Relaxed surfaces of Ta6Nb5Rh (Immm)

Miller indices refer to the conventional cell with roughly a = 4.7 Å, b = 6.6 Å, c = 13.8 Å. A slab's termination, or an adsorbate's site, needn't be the most stable one. Unless it was free, the lattice is the bulk crystal's, which may come from another functional.

A (001) slab (10 Nb, 2 Rh and 12 Ta atoms), relaxed in RPBE with the first 12 atoms held:
24
Lattice="4.7069 0 0 0 6.6182 0 0 0 26.5269" pbc="T T F"
Nb 0 3.309 6.19
Ta 2.353 1.621 6.282
Ta 2.353 4.997 6.282
Rh 0 0 6.367
Nb 2.353 0 8.506
Ta 0 1.67 8.472
Nb 2.353 3.309 8.483
Ta 0 4.949 8.472
Nb 0 3.309 10.839
Nb 0 0 10.865
Ta 2.353 1.66 10.856
Ta 2.353 4.958 10.856
Nb 2.353 0 13.157
Ta 0 1.671 13.155
Rh 2.353 3.309 13.164
Ta 0 4.947 13.155
Nb 0 0 15.463
Ta 2.353 1.662 15.468
Nb 0 3.309 15.468
Ta 2.353 4.956 15.468
Nb 2.353 0 17.749
Ta 0 1.669 17.694
Ta 0 4.949 17.694
Nb 2.353 3.309 17.802

A (001) slab with H added as an adsorbate (1 H, 20 Nb, 4 Rh and 24 Ta atoms), relaxed in RPBE with the first 24 atoms held:
49
Lattice="4.7069 6.6182 0 -4.7069 6.6182 0 0 0 26.5269" pbc="T T F"
Nb 0 3.309 6.19
Nb 0 9.927 6.19
Ta -2.353 4.997 6.282
Ta 2.353 4.997 6.282
Ta -2.353 8.239 6.282
Ta 2.353 8.239 6.282
Rh 0 0 6.367
Rh 0 6.618 6.367
Ta 0 1.67 8.472
Nb -2.353 3.309 8.483
Nb 2.353 3.309 8.483
Ta 0 4.949 8.472
Nb -2.353 6.618 8.506
Nb 2.353 6.618 8.506
Ta 0 8.288 8.472
Ta 0 11.567 8.472
Nb 0 3.309 10.839
Nb 0 9.927 10.839
Nb 0 0 10.865
Ta -2.353 4.958 10.856
Ta 2.353 4.958 10.856
Nb 0 6.618 10.865
Ta -2.353 8.278 10.856
Ta 2.353 8.278 10.856
Ta -0.001 1.671 13.158
Ta 0.001 4.944 13.156
Nb -2.353 6.621 13.16
Nb 2.353 6.616 13.156
Ta -0.001 8.289 13.157
Rh -2.352 9.924 13.163
Rh 2.351 9.928 13.161
Ta 0 11.566 13.158
Nb -0.003 3.304 15.46
Ta -2.352 4.956 15.463
Ta 2.355 4.956 15.466
Nb -0.001 6.612 15.465
Nb 4.704 6.621 15.459
Ta -2.346 8.28 15.478
Ta 2.348 8.277 15.467
Nb 0.001 9.933 15.471
Ta -0.023 1.668 17.687
Ta -0.01 4.929 17.683
Ta 0.044 8.289 17.686
Ta -0.009 11.585 17.69
Nb -2.364 3.33 17.805
Nb -2.327 6.63 17.783
Nb 2.346 6.594 17.759
Nb -2.336 9.916 17.824
H -3.075 8.262 18.832

A (001) slab with H added as an adsorbate (1 H, 20 Nb, 4 Rh and 24 Ta atoms), relaxed in RPBE with the first 24 atoms held:
49
Lattice="4.7069 6.6182 0 -4.7069 6.6182 0 0 0 26.5269" pbc="T T F"
Nb -2.353 3.309 6.225
Nb 2.353 3.309 6.225
Ta 0 1.67 6.328
Ta 0 4.948 6.328
Nb -2.353 6.618 6.275
Nb 2.353 6.618 6.275
Ta 0 8.288 6.328
Ta 0 11.566 6.328
Nb 0 0 8.558
Nb 0 3.309 8.556
Ta -2.353 4.956 8.555
Ta 2.353 4.956 8.555
Nb 0 6.618 8.558
Ta -2.353 8.28 8.555
Ta 2.353 8.28 8.555
Nb 0 9.927 8.556
Ta 0 1.668 10.865
Rh -2.353 3.309 10.865
Rh 2.353 3.309 10.865
Ta 0 4.95 10.865
Nb -2.353 6.618 10.865
Nb 2.353 6.618 10.865
Ta 0 8.287 10.865
Ta 0 11.568 10.865
Nb 0 0.005 13.181
Nb 0.003 3.309 13.186
Ta -2.354 4.952 13.159
Ta 2.353 4.958 13.156
Nb 0 6.613 13.181
Ta -2.354 8.278 13.156
Ta 2.353 8.284 13.159
Nb 0 9.927 13.178
Nb -2.351 6.62 15.503
Nb 2.356 6.616 15.503
Ta -0.002 8.285 15.548
Nb -2.351 9.927 15.539
Nb 2.345 9.927 15.55
Ta -0.002 11.57 15.548
Ta 0.003 1.673 15.557
Ta 0.003 4.945 15.557
Ta 2.357 5.047 17.74
Rh -4.695 6.616 17.656
Rh 0.012 6.621 17.656
Ta -2.35 8.189 17.74
Nb 0.044 3.309 17.829
Ta -2.401 4.953 17.775
Ta 2.306 8.283 17.775
Nb -0.063 9.927 17.833
H -1.735 3.309 18.832

A (001) slab with H added as an adsorbate (1 H, 20 Nb, 4 Rh and 24 Ta atoms), relaxed in RPBE with the first 24 atoms held:
49
Lattice="4.7069 6.6182 0 -4.7069 6.6182 0 0 0 26.5269" pbc="T T F"
Nb 0 3.309 6.19
Nb 0 9.927 6.19
Ta -2.353 4.997 6.282
Ta 2.353 4.997 6.282
Ta -2.353 8.239 6.282
Ta 2.353 8.239 6.282
Rh 0 0 6.367
Rh 0 6.618 6.367
Ta 0 1.67 8.472
Nb -2.353 3.309 8.483
Nb 2.353 3.309 8.483
Ta 0 4.949 8.472
Nb -2.353 6.618 8.506
Nb 2.353 6.618 8.506
Ta 0 8.288 8.472
Ta 0 11.567 8.472
Nb 0 3.309 10.839
Nb 0 9.927 10.839
Nb 0 0 10.865
Ta -2.353 4.958 10.856
Ta 2.353 4.958 10.856
Nb 0 6.618 10.865
Ta -2.353 8.278 10.856
Ta 2.353 8.278 10.856
Ta 0 1.675 13.158
Rh -2.353 3.309 13.162
Rh 2.349 3.309 13.158
Ta 0 4.944 13.158
Nb -2.354 6.616 13.16
Nb 2.353 6.621 13.16
Ta -0.003 8.291 13.153
Ta -0.003 11.564 13.153
Nb 0.007 3.309 15.483
Ta -2.354 4.953 15.466
Ta 2.349 4.963 15.472
Nb -0.001 6.621 15.455
Nb 4.705 6.616 15.455
Ta -2.358 8.274 15.472
Ta 2.353 8.283 15.466
Nb -0.01 9.927 15.465
Ta 0.026 1.685 17.728
Ta 0.026 4.933 17.728
Ta -0.022 8.258 17.692
Ta -0.022 11.597 17.692
Nb -2.364 6.607 17.755
Nb 2.342 6.63 17.755
Nb -2.294 9.927 17.792
Nb 2.329 9.927 17.77
H -0.626 3.309 18.829

A (001) slab with S added as an adsorbate (20 Nb, 4 Rh, 1 S and 24 Ta atoms), relaxed in RPBE with the first 24 atoms held:
49
Lattice="4.7069 6.6182 0 -4.7069 6.6182 0 0 0 26.5269" pbc="T T F"
Nb -2.353 3.309 6.225
Nb 2.353 3.309 6.225
Ta 0 1.67 6.328
Ta 0 4.948 6.328
Nb -2.353 6.618 6.275
Nb 2.353 6.618 6.275
Ta 0 8.288 6.328
Ta 0 11.566 6.328
Nb 0 0 8.558
Nb 0 3.309 8.556
Ta -2.353 4.956 8.555
Ta 2.353 4.956 8.555
Nb 0 6.618 8.558
Ta -2.353 8.28 8.555
Ta 2.353 8.28 8.555
Nb 0 9.927 8.556
Ta 0 1.668 10.865
Rh -2.353 3.309 10.865
Rh 2.353 3.309 10.865
Ta 0 4.95 10.865
Nb -2.353 6.618 10.865
Nb 2.353 6.618 10.865
Ta 0 8.287 10.865
Ta 0 11.568 10.865
Nb 0 0 13.184
Nb 0.014 3.309 13.184
Ta -2.353 4.946 13.152
Ta 2.353 4.957 13.161
Nb 0 6.618 13.184
Ta -2.353 8.28 13.161
Ta 2.353 8.29 13.153
Nb -0.014 9.927 13.184
Nb -2.353 6.582 15.479
Nb 2.353 6.654 15.479
Ta 0.005 1.671 15.552
Nb -2.353 3.309 15.561
Nb 2.353 3.309 15.563
Ta 0.005 4.947 15.552
Ta -0.005 8.289 15.552
Ta -0.005 11.566 15.552
Rh -0.001 0.001 17.643
Rh 0.001 6.619 17.643
Ta -2.353 4.966 17.749
Ta 2.353 8.271 17.75
Ta 2.353 5.085 17.792
Ta -2.353 8.152 17.79
Nb 0.039 3.309 17.882
Nb -0.039 9.927 17.882
S 2.353 3.309 19.491

A (001) slab with S added as an adsorbate (20 Nb, 4 Rh, 1 S and 24 Ta atoms), relaxed in RPBE with the first 24 atoms held:
49
Lattice="4.7069 6.6182 0 -4.7069 6.6182 0 0 0 26.5269" pbc="T T F"
Nb 0 3.309 6.19
Nb 0 9.927 6.19
Ta -2.353 4.997 6.282
Ta 2.353 4.997 6.282
Ta -2.353 8.239 6.282
Ta 2.353 8.239 6.282
Rh 0 0 6.367
Rh 0 6.618 6.367
Ta 0 1.67 8.472
Nb -2.353 3.309 8.483
Nb 2.353 3.309 8.483
Ta 0 4.949 8.472
Nb -2.353 6.618 8.506
Nb 2.353 6.618 8.506
Ta 0 8.288 8.472
Ta 0 11.567 8.472
Nb 0 3.309 10.839
Nb 0 9.927 10.839
Nb 0 0 10.865
Ta -2.353 4.958 10.856
Ta 2.353 4.958 10.856
Nb 0 6.618 10.865
Ta -2.353 8.278 10.856
Ta 2.353 8.278 10.856
Ta 0 1.669 13.156
Rh -2.345 3.309 13.167
Rh 2.345 3.309 13.167
Ta 0 4.95 13.156
Nb -2.353 6.618 13.164
Nb 2.353 6.618 13.164
Ta 0 8.302 13.156
Ta 0 11.552 13.156
Nb 0 6.643 15.436
Nb 0 13.212 15.436
Nb 0 3.309 15.493
Ta -2.351 4.953 15.474
Ta 2.351 4.953 15.474
Ta -2.356 8.283 15.474
Ta 2.356 8.283 15.474
Nb 0 9.927 15.486
Ta 0 1.578 17.73
Ta 0 5.04 17.73
Nb -2.353 6.618 17.721
Nb 2.353 6.618 17.721
Ta 0 8.314 17.704
Ta 0 11.54 17.704
Nb -2.332 3.309 17.856
Nb 2.332 3.309 17.856
S 0 3.309 19.456

A (100) slab (20 Nb, 4 Rh and 24 Ta atoms), relaxed in RPBE:
48
Lattice="6.6182 0 0 0 13.9235 0 0 0 21.9603" pbc="T T F"
Nb 0 2.283 7.462
Nb 3.309 2.291 7.477
Nb 3.309 6.962 7.509
Nb 0 11.64 7.462
Nb 3.309 11.633 7.477
Ta 1.679 0 7.581
Ta 4.939 0 7.581
Ta 1.626 4.623 7.571
Ta 4.993 4.623 7.571
Ta 1.626 9.3 7.571
Ta 4.993 9.3 7.571
Rh 0 6.962 7.694
Nb 0 0 9.832
Ta 1.657 2.292 9.794
Ta 4.961 2.292 9.794
Nb 0 4.612 9.81
Nb 3.309 4.631 9.788
Ta 1.672 6.962 9.766
Ta 4.946 6.962 9.766
Nb 0 9.311 9.81
Nb 3.309 9.293 9.788
Ta 1.657 11.631 9.794
Ta 4.961 11.631 9.794
Rh 3.309 0 9.858
Rh 0 6.962 12.102
Nb 3.309 6.962 12.128
Ta 1.637 0 12.194
Ta 4.981 0 12.194
Nb 0 2.331 12.173
Nb 3.309 2.349 12.15
Ta 1.652 4.67 12.166
Ta 4.967 4.67 12.166
Ta 1.652 9.254 12.166
Ta 4.967 9.254 12.166
Nb 0 11.593 12.173
Nb 3.309 11.574 12.15
Rh 3.309 0 14.266
Ta 1.683 2.339 14.389
Ta 4.935 2.339 14.389
Ta 1.63 6.962 14.379
Ta 4.988 6.962 14.379
Ta 1.683 11.585 14.389
Ta 4.935 11.585 14.389
Nb 0 0 14.451
Nb 0 4.671 14.484
Nb 3.309 4.679 14.498
Nb 3.309 9.245 14.498
Nb 0 9.252 14.484

A (100) slab with H added as an adsorbate (1 H, 20 Nb, 4 Rh and 24 Ta atoms), relaxed in RPBE with the first 24 atoms held:
49
Lattice="6.6182 0 0 0 13.9235 0 0 0 21.9603" pbc="T T F"
Nb 0 2.283 6.212
Nb 3.309 2.291 6.227
Nb 0 11.64 6.212
Nb 3.309 11.633 6.227
Ta 1.679 0 6.331
Ta 4.939 0 6.331
Ta 1.626 4.623 6.321
Ta 4.993 4.623 6.321
Nb 3.309 6.962 6.259
Ta 1.626 9.3 6.321
Ta 4.993 9.3 6.321
Rh 0 6.962 6.444
Ta 1.657 2.292 8.544
Ta 4.961 2.292 8.544
Nb 3.309 4.631 8.538
Ta 1.672 6.962 8.516
Ta 4.946 6.962 8.516
Nb 3.309 9.293 8.538
Ta 1.657 11.631 8.544
Ta 4.961 11.631 8.544
Nb 0 0 8.582
Rh 3.309 0 8.608
Nb 0 4.612 8.56
Nb 0 9.311 8.56
Rh -0.001 6.955 10.838
Ta 1.639 0.002 10.934
Ta 4.982 0.003 10.939
Nb 6.616 2.333 10.915
Nb 3.308 2.352 10.893
Ta 1.648 4.665 10.913
Ta 4.961 4.668 10.919
Nb 3.306 6.965 10.872
Ta 1.648 9.263 10.922
Ta 4.961 9.268 10.902
Nb 3.312 11.575 10.903
Nb 6.615 11.595 10.925
Rh 3.31 0.01 13.015
Ta 1.685 2.331 13.135
Ta 4.93 2.337 13.129
Ta 1.611 6.971 13.116
Ta 5 6.971 13.104
Ta 1.686 11.626 13.131
Ta 4.939 11.591 13.149
Nb 0.001 0.008 13.197
Nb 6.61 4.655 13.235
Nb 3.3 4.678 13.253
Nb 3.319 9.259 13.282
Nb 6.614 9.276 13.27
H 1.671 8.545 14.33

A (100) slab with H added as an adsorbate (1 H, 20 Nb, 4 Rh and 24 Ta atoms), relaxed in RPBE with the first 24 atoms held:
49
Lattice="6.6182 0 0 0 13.9235 0 0 0 21.9603" pbc="T T F"
Nb 0 2.283 6.212
Nb 3.309 2.291 6.227
Nb 0 11.64 6.212
Nb 3.309 11.633 6.227
Ta 1.679 0 6.331
Ta 4.939 0 6.331
Ta 1.626 4.623 6.321
Ta 4.993 4.623 6.321
Nb 3.309 6.962 6.259
Ta 1.626 9.3 6.321
Ta 4.993 9.3 6.321
Rh 0 6.962 6.444
Ta 1.657 2.292 8.544
Ta 4.961 2.292 8.544
Nb 3.309 4.631 8.538
Ta 1.672 6.962 8.516
Ta 4.946 6.962 8.516
Nb 3.309 9.293 8.538
Ta 1.657 11.631 8.544
Ta 4.961 11.631 8.544
Nb 0 0 8.582
Rh 3.309 0 8.608
Nb 0 4.612 8.56
Nb 0 9.311 8.56
Rh 0 6.955 10.832
Ta 1.638 0.001 10.933
Ta 4.98 0.001 10.933
Nb 0 2.331 10.919
Nb 3.309 2.347 10.895
Ta 1.651 4.664 10.917
Ta 4.967 4.664 10.917
Nb 3.309 6.955 10.889
Ta 1.651 9.255 10.914
Ta 4.967 9.255 10.914
Nb 0 11.594 10.92
Nb 3.309 11.579 10.9
Rh 3.309 0.003 13.018
Ta 1.68 2.327 13.14
Ta 4.938 2.327 13.14
Ta 1.629 6.957 13.128
Ta 4.989 6.957 13.128
Ta 1.683 11.603 13.138
Ta 4.935 11.603 13.138
Nb 0 0.002 13.193
Nb 3.309 4.633 13.242
Nb 0 4.663 13.242
Nb 3.309 9.249 13.238
Nb 0 9.261 13.227
H 3.309 7.417 14.26

A (100) slab with H added as an adsorbate (1 H, 20 Nb, 4 Rh and 24 Ta atoms), relaxed in RPBE with the first 24 atoms held:
49
Lattice="6.6182 0 0 0 13.9235 0 0 0 21.9603" pbc="T T F"
Nb 0 2.283 6.212
Nb 3.309 2.291 6.227
Nb 0 11.64 6.212
Nb 3.309 11.633 6.227
Ta 1.679 0 6.331
Ta 4.939 0 6.331
Ta 1.626 4.623 6.321
Ta 4.993 4.623 6.321
Nb 3.309 6.962 6.259
Ta 1.626 9.3 6.321
Ta 4.993 9.3 6.321
Rh 0 6.962 6.444
Ta 1.657 2.292 8.544
Ta 4.961 2.292 8.544
Nb 3.309 4.631 8.538
Ta 1.672 6.962 8.516
Ta 4.946 6.962 8.516
Nb 3.309 9.293 8.538
Ta 1.657 11.631 8.544
Ta 4.961 11.631 8.544
Nb 0 0 8.582
Rh 3.309 0 8.608
Nb 0 4.612 8.56
Nb 0 9.311 8.56
Rh 0 6.962 10.82
Ta 1.638 0 10.937
Ta 4.98 0 10.937
Nb 0 2.331 10.922
Nb 3.309 2.349 10.899
Ta 1.652 4.668 10.915
Ta 4.966 4.668 10.915
Nb 3.309 6.962 10.881
Ta 1.652 9.255 10.915
Ta 4.966 9.255 10.915
Nb 0 11.593 10.922
Nb 3.309 11.575 10.899
Rh 3.309 0 13.017
Ta 1.687 2.333 13.138
Ta 4.931 2.333 13.138
Ta 1.615 6.962 13.112
Ta 5.003 6.962 13.112
Ta 1.687 11.59 13.138
Ta 4.931 11.59 13.138
Nb 0 0 13.191
Nb 0 4.666 13.233
Nb 0 9.257 13.233
Nb 3.309 4.681 13.254
Nb 3.309 9.243 13.254
H 3.309 6.962 14.268

A (100) slab with S added as an adsorbate (20 Nb, 4 Rh, 1 S and 24 Ta atoms), relaxed in RPBE with the first 24 atoms held:
49
Lattice="6.6182 0 0 0 13.9235 0 0 0 21.9603" pbc="T T F"
Nb 0 2.283 6.212
Nb 3.309 2.291 6.227
Nb 0 11.64 6.212
Nb 3.309 11.633 6.227
Ta 1.679 0 6.331
Ta 4.939 0 6.331
Ta 1.626 4.623 6.321
Ta 4.993 4.623 6.321
Nb 3.309 6.962 6.259
Ta 1.626 9.3 6.321
Ta 4.993 9.3 6.321
Rh 0 6.962 6.444
Ta 1.657 2.292 8.544
Ta 4.961 2.292 8.544
Nb 3.309 4.631 8.538
Ta 1.672 6.962 8.516
Ta 4.946 6.962 8.516
Nb 3.309 9.293 8.538
Ta 1.657 11.631 8.544
Ta 4.961 11.631 8.544
Nb 0 0 8.582
Rh 3.309 0 8.608
Nb 0 4.612 8.56
Nb 0 9.311 8.56
Nb 3.309 2.352 10.844
Ta 1.634 0.004 10.939
Ta 4.984 0.004 10.939
Nb 0 2.334 10.945
Ta 1.654 4.67 10.915
Ta 4.964 4.67 10.915
Rh 0 6.955 10.872
Nb 3.309 6.967 10.882
Ta 1.65 9.258 10.917
Ta 4.968 9.258 10.917
Nb 0 11.6 10.928
Nb 3.309 11.577 10.899
Rh 3.309 13.918 13.006
Ta 1.678 11.596 13.145
Ta 4.94 11.596 13.145
Ta 1.748 2.33 13.18
Ta 4.87 2.33 13.18
Nb 3.309 4.728 13.213
Ta 1.611 6.983 13.15
Ta 5.007 6.983 13.15
Nb 0 9.278 13.244
Nb 3.309 9.257 13.246
Nb 0 0.012 13.251
Nb 0 4.673 13.275
S 0 2.335 14.904

A (100) slab with S added as an adsorbate (20 Nb, 4 Rh, 1 S and 24 Ta atoms), relaxed in RPBE with the first 24 atoms held:
49
Lattice="6.6182 0 0 0 13.9235 0 0 0 21.9603" pbc="T T F"
Nb 0 2.283 6.212
Nb 3.309 2.291 6.227
Nb 0 11.64 6.212
Nb 3.309 11.633 6.227
Ta 1.679 0 6.331
Ta 4.939 0 6.331
Ta 1.626 4.623 6.321
Ta 4.993 4.623 6.321
Nb 3.309 6.962 6.259
Ta 1.626 9.3 6.321
Ta 4.993 9.3 6.321
Rh 0 6.962 6.444
Ta 1.657 2.292 8.544
Ta 4.961 2.292 8.544
Nb 3.309 4.631 8.538
Ta 1.672 6.962 8.516
Ta 4.946 6.962 8.516
Nb 3.309 9.293 8.538
Ta 1.657 11.631 8.544
Ta 4.961 11.631 8.544
Nb 0 0 8.582
Rh 3.309 0 8.608
Nb 0 4.612 8.56
Nb 0 9.311 8.56
Nb 3.309 6.962 10.837
Ta 1.631 0 10.929
Ta 4.987 0 10.929
Nb 0 2.328 10.927
Nb 3.309 2.338 10.895
Ta 1.649 4.66 10.92
Ta 4.969 4.66 10.92
Rh 0 6.962 10.882
Ta 1.649 9.264 10.92
Ta 4.969 9.264 10.92
Nb 0 11.596 10.927
Nb 3.309 11.586 10.895
Rh 3.309 0 13.025
Ta 1.673 2.307 13.145
Ta 4.945 2.307 13.145
Ta 1.673 11.617 13.145
Ta 4.945 11.617 13.145
Nb 0 0 13.205
Nb 3.309 4.628 13.207
Ta 1.72 6.962 13.159
Ta 4.898 6.962 13.159
Nb 3.309 9.295 13.206
Nb 0 4.639 13.284
Nb 0 9.284 13.284
S 0 6.963 14.893

A (100) slab with S added as an adsorbate (20 Nb, 4 Rh, 1 S and 24 Ta atoms), relaxed in RPBE with the first 24 atoms held:
49
Lattice="6.6182 0 0 0 13.9235 0 0 0 21.9603" pbc="T T F"
Nb 0 2.283 6.212
Nb 3.309 2.291 6.227
Nb 0 11.64 6.212
Nb 3.309 11.633 6.227
Ta 1.679 0 6.331
Ta 4.939 0 6.331
Ta 1.626 4.623 6.321
Ta 4.993 4.623 6.321
Nb 3.309 6.962 6.259
Ta 1.626 9.3 6.321
Ta 4.993 9.3 6.321
Rh 0 6.962 6.444
Ta 1.657 2.292 8.544
Ta 4.961 2.292 8.544
Nb 3.309 4.631 8.538
Ta 1.672 6.962 8.516
Ta 4.946 6.962 8.516
Nb 3.309 9.293 8.538
Ta 1.657 11.631 8.544
Ta 4.961 11.631 8.544
Nb 0 0 8.582
Rh 3.309 0 8.608
Nb 0 4.612 8.56
Nb 0 9.311 8.56
Ta 4.988 0.005 10.939
Nb 3.302 2.35 10.894
Nb 6.617 2.332 10.92
Ta 1.638 4.678 10.927
Ta 4.951 4.659 10.918
Nb 3.298 6.956 10.88
Rh 6.614 6.967 10.863
Ta 1.652 9.248 10.926
Ta 4.959 9.275 10.853
Nb 0.013 11.599 10.928
Nb 3.303 11.583 10.905
Ta 1.641 13.922 10.948
Rh 3.291 0.001 13.018
Ta 1.671 2.336 13.144
Ta 4.915 2.319 13.13
Ta 5.014 6.925 13.074
Ta 4.936 11.63 13.118
Nb 0.02 0.006 13.207
Nb 0.009 4.647 13.243
Ta 1.632 7.008 13.223
Nb 3.408 9.258 13.245
Nb 6.55 9.258 13.234
Ta 1.686 11.544 13.208
Nb 3.276 4.664 13.259
S 1.671 9.157 14.95

A (123) slab (20 Nb, 4 Rh and 24 Ta atoms), relaxed in RPBE:
48
Lattice="8.0594 0 0 -0.0316 11.5073 0 0 0 21.9393" pbc="T T F"
Nb 1.981 0.014 7.467
Nb 7.371 1.925 7.463
Nb 4.669 3.828 7.472
Nb 1.966 5.769 7.514
Nb 4.657 9.636 7.505
Ta 4.732 0.936 7.607
Ta 1.985 2.884 7.579
Ta 7.29 4.827 7.576
Ta 4.676 6.729 7.593
Ta 1.949 8.694 7.588
Ta 7.345 10.546 7.604
Rh 7.325 7.701 7.692
Rh 6.029 0.035 9.818
Ta 0.621 0.977 9.779
Nb 3.324 1.948 9.805
Ta 6.006 2.861 9.768
Nb 0.602 3.845 9.785
Ta 3.302 4.814 9.766
Nb 5.962 5.732 9.805
Ta 0.607 6.741 9.771
Nb 3.313 7.7 9.802
Ta 5.986 8.673 9.778
Nb 0.63 9.642 9.816
Ta 3.32 10.59 9.788
Nb 7.328 1.932 12.134
Rh 4.624 3.844 12.121
Nb 1.932 5.745 12.123
Nb 7.308 7.687 12.138
Nb 4.659 9.655 12.135
Nb 1.991 0.034 12.155
Ta 4.647 1.019 12.171
Ta 1.972 2.903 12.161
Ta 7.301 4.797 12.151
Ta 4.636 6.714 12.161
Ta 1.955 8.646 12.168
Ta 7.32 10.573 12.174
Rh 3.296 7.686 14.247
Ta 5.921 2.944 14.332
Ta 3.276 4.841 14.335
Ta 5.945 8.658 14.346
Ta 0.608 0.995 14.36
Nb 5.964 5.751 14.435
Ta 0.613 6.693 14.351
Nb 0.595 9.618 14.425
Ta 3.332 10.56 14.363
Nb 5.983 0.052 14.467
Nb 3.282 1.955 14.476
Nb 0.612 3.866 14.472

A (123) slab with H added as an adsorbate (1 H, 20 Nb, 4 Rh and 24 Ta atoms), relaxed in RPBE with the first 24 atoms held:
49
Lattice="8.0594 0 0 -0.0316 11.5073 0 0 0 21.9393" pbc="T T F"
Nb 1.981 0.014 6.217
Nb 7.371 1.925 6.213
Nb 4.669 3.828 6.222
Ta 1.985 2.884 6.329
Ta 7.29 4.827 6.326
Nb 1.966 5.769 6.264
Ta 4.676 6.729 6.343
Ta 1.949 8.694 6.338
Nb 4.657 9.636 6.255
Ta 4.732 0.936 6.357
Rh 7.325 7.701 6.442
Ta 7.345 10.546 6.354
Ta 0.621 0.977 8.529
Ta 6.006 2.861 8.518
Nb 0.602 3.845 8.535
Ta 3.302 4.814 8.516
Ta 0.607 6.741 8.521
Ta 5.986 8.673 8.528
Ta 3.32 10.59 8.538
Rh 6.029 0.035 8.568
Nb 3.324 1.948 8.555
Nb 5.962 5.732 8.555
Nb 3.313 7.7 8.552
Nb 0.63 9.642 8.566
Nb 1.997 0.039 10.908
Ta 4.65 1.012 10.905
Nb 7.324 1.934 10.883
Ta 1.969 2.898 10.916
Rh 4.623 3.855 10.878
Ta 7.308 4.799 10.894
Nb 1.942 5.739 10.875
Ta 4.652 6.716 10.903
Nb 7.319 7.687 10.885
Ta 1.964 8.648 10.923
Nb 4.66 9.654 10.881
Ta 7.321 10.575 10.924
Rh 3.317 7.666 12.987
Ta 0.588 0.969 13.106
Ta 5.909 2.955 13.075
Ta 3.288 4.849 13.114
Ta 0.642 6.688 13.094
Ta 5.947 8.654 13.09
Ta 3.333 10.571 13.115
Nb 5.966 0.058 13.212
Nb 5.999 5.764 13.187
Nb 0.597 9.618 13.177
Nb 3.272 1.956 13.255
Nb 0.601 3.855 13.25
H 2.367 3.537 14.287

A (123) slab with H added as an adsorbate (1 H, 20 Nb, 4 Rh and 24 Ta atoms), relaxed in RPBE with the first 24 atoms held:
49
Lattice="8.0594 0 0 -0.0316 11.5073 0 0 0 21.9393" pbc="T T F"
Nb 1.981 0.014 6.217
Nb 7.371 1.925 6.213
Nb 4.669 3.828 6.222
Ta 1.985 2.884 6.329
Ta 7.29 4.827 6.326
Nb 1.966 5.769 6.264
Ta 4.676 6.729 6.343
Ta 1.949 8.694 6.338
Nb 4.657 9.636 6.255
Ta 4.732 0.936 6.357
Rh 7.325 7.701 6.442
Ta 7.345 10.546 6.354
Ta 0.621 0.977 8.529
Ta 6.006 2.861 8.518
Nb 0.602 3.845 8.535
Ta 3.302 4.814 8.516
Ta 0.607 6.741 8.521
Ta 5.986 8.673 8.528
Ta 3.32 10.59 8.538
Rh 6.029 0.035 8.568
Nb 3.324 1.948 8.555
Nb 5.962 5.732 8.555
Nb 3.313 7.7 8.552
Nb 0.63 9.642 8.566
Nb 1.994 0.034 10.903
Ta 4.646 1.021 10.916
Nb 7.325 1.928 10.885
Ta 1.967 2.903 10.908
Rh 4.627 3.852 10.868
Ta 7.304 4.801 10.902
Nb 1.939 5.756 10.891
Ta 4.647 6.715 10.92
Nb 7.313 7.694 10.877
Ta 1.961 8.655 10.92
Nb 4.665 9.661 10.884
Ta 7.321 10.574 10.915
Rh 3.336 7.741 12.985
Ta 0.6 0.986 13.111
Ta 5.91 2.942 13.08
Ta 3.283 4.834 13.096
Ta 0.623 6.71 13.145
Ta 5.981 8.668 13.096
Ta 3.345 10.577 13.117
Nb 5.989 0.053 13.21
Nb 3.276 1.952 13.218
Nb 0.598 3.86 13.196
Nb 5.974 5.759 13.191
Nb 0.613 9.616 13.175
H 1.629 5.272 14.244

A (123) slab with H added as an adsorbate (1 H, 20 Nb, 4 Rh and 24 Ta atoms), relaxed in RPBE with the first 24 atoms held:
49
Lattice="8.0594 0 0 -0.0316 11.5073 0 0 0 21.9393" pbc="T T F"
Nb 1.981 0.014 6.217
Nb 7.371 1.925 6.213
Nb 4.669 3.828 6.222
Ta 1.985 2.884 6.329
Ta 7.29 4.827 6.326
Nb 1.966 5.769 6.264
Ta 4.676 6.729 6.343
Ta 1.949 8.694 6.338
Nb 4.657 9.636 6.255
Ta 4.732 0.936 6.357
Rh 7.325 7.701 6.442
Ta 7.345 10.546 6.354
Ta 0.621 0.977 8.529
Ta 6.006 2.861 8.518
Nb 0.602 3.845 8.535
Ta 3.302 4.814 8.516
Ta 0.607 6.741 8.521
Ta 5.986 8.673 8.528
Ta 3.32 10.59 8.538
Rh 6.029 0.035 8.568
Nb 3.324 1.948 8.555
Nb 5.962 5.732 8.555
Nb 3.313 7.7 8.552
Nb 0.63 9.642 8.566
Nb 1.991 0.036 10.899
Ta 4.646 1.02 10.929
Nb 7.327 1.933 10.875
Ta 1.97 2.906 10.916
Rh 4.624 3.842 10.884
Ta 7.303 4.8 10.905
Nb 1.936 5.744 10.864
Ta 4.639 6.71 10.917
Nb 7.318 7.692 10.884
Ta 1.965 8.646 10.915
Nb 4.664 9.655 10.881
Ta 7.321 10.577 10.915
Rh 3.324 7.682 12.998
Ta 0.583 1.001 13.102
Ta 5.902 2.948 13.125
Ta 3.267 4.8 13.138
Ta 0.67 6.703 13.097
Ta 5.969 8.67 13.094
Ta 3.329 10.542 13.107
Nb 5.984 0.049 13.216
Nb 3.253 1.915 13.225
Nb 0.607 3.883 13.231
Nb 5.986 5.783 13.186
Nb 0.603 9.624 13.172
H 4.947 4.372 14.246
